Relaxed structures: Im-3m Na(110) on I4/m Hf5Te4(100)

6 cells of Na(110) on 2 of Hf5Te4(100), with [1-1-1] along [001]; the film is strained by +4.2% and +4.1% in the plane and −3.1% along its normal. The learned potential PET-MAD placed the film on the substrate, for up to three pairs of terminations. DFT then relaxed up to 6 Å on each side of the interface, with the rest of the substrate held and the rest of the film rigid, and the same atoms of each slab alone.

The interface (Hf30Na24Te24), relaxed in r2SCAN+rVV10:
78
Lattice="7.5469 0 0 0 10.664 0 0 0 40.32" pbc="T T F"
Te 0.001 0.591 6.849
Te 3.774 0.591 6.849
Hf 1.885 9.455 8.095
Hf 5.659 9.455 8.095
Hf 1.886 1.829 8.679
Hf 5.66 1.829 8.679
Te 0.001 7.634 9.311
Te 3.774 7.634 9.311
Hf 3.771 0.004 9.99
Hf 7.545 0.004 9.99
Te 0 3.125 10.436
Te 3.773 3.125 10.436
Hf 1.888 8.607 11.338
Hf 5.661 8.607 11.338
Hf 1.888 1.445 11.945
Hf 5.662 1.445 11.945
Te 1.887 5.873 12.245
Te 5.66 5.873 12.245
Te 0 10.116 12.973
Te 3.774 10.116 12.973
Hf 0 3.924 13.241
Hf 3.774 3.924 13.241
Hf 0 7.357 13.858
Hf 3.773 7.357 13.858
Te 1.887 2.293 14.718
Te 5.66 2.293 14.718
Hf 1.887 5.332 15.266
Hf 5.66 5.332 15.266
Te 1.887 8.371 15.814
Te 5.66 8.371 15.814
Hf 0 3.307 16.674
Hf 3.774 3.307 16.674
Hf 0 6.74 17.291
Hf 3.774 6.74 17.291
Te 0 0.548 17.559
Te 3.773 0.548 17.559
Te 1.884 4.79 18.279
Te 5.663 4.79 18.279
Hf 1.92 9.213 18.593
Hf 5.628 9.214 18.593
Hf 1.847 2.065 19.174
Hf 5.699 2.064 19.173
Te 0 7.518 19.987
Te 3.775 7.543 20.183
Hf 3.774 10.623 20.543
Hf 7.545 0.055 20.572
Te 3.772 3.236 21.066
Te 7.545 3.037 21.281
Hf 1.657 8.78 21.872
Hf 5.894 8.777 21.877
Hf 2.154 1.341 22.45
Hf 5.387 1.342 22.453
Te 3.771 9.788 23.562
Te 0 10.492 23.659
Na 7.5 3.606 24.537
Na 3.868 6.908 24.624
Na 3.731 3.501 24.766
Na 0.077 7.397 24.807
Na 2.017 0.497 25.89
Na 5.534 0.469 25.887
Na 1.881 5.571 27.694
Na 5.659 5.603 27.709
Na 3.456 8.931 28.076
Na 0.257 2.239 28.197
Na 7.229 9.109 28.176
Na 4.054 2.204 28.309
Na 1.809 0.288 30.999
Na 5.582 0.288 30.999
Na 3.067 3.843 30.999
Na 6.84 3.843 30.999
Na 0.551 7.398 30.999
Na 4.324 7.398 30.999
Na 0.551 2.07 33.863
Na 4.325 2.07 33.863
Na 1.809 5.625 33.863
Na 5.582 5.625 33.863
Na 3.067 9.179 33.863
Na 6.84 9.179 33.863

The strained slab of Im-3m Na(110) alone (Na24), relaxed in r2SCAN+rVV10:
24
Lattice="7.5469 0 0 0 10.664 0 0 0 21.6" pbc="T T F"
Na 1.786 0.453 6.591
Na 5.561 0.456 6.585
Na 3.042 4.01 6.583
Na 6.815 4.011 6.585
Na 0.515 7.566 6.584
Na 4.29 7.571 6.594
Na 0.524 2.238 9.3
Na 4.299 2.236 9.296
Na 1.783 5.793 9.295
Na 5.555 5.787 9.299
Na 3.038 9.348 9.308
Na 6.811 9.344 9.3
Na 1.783 0.462 12.217
Na 5.556 0.462 12.217
Na 3.041 4.017 12.217
Na 6.814 4.017 12.217
Na 0.525 7.572 12.217
Na 4.298 7.572 12.217
Na 0.525 2.244 15.081
Na 4.299 2.244 15.081
Na 1.783 5.798 15.081
Na 5.556 5.798 15.081
Na 3.041 9.353 15.081
Na 6.814 9.353 15.081
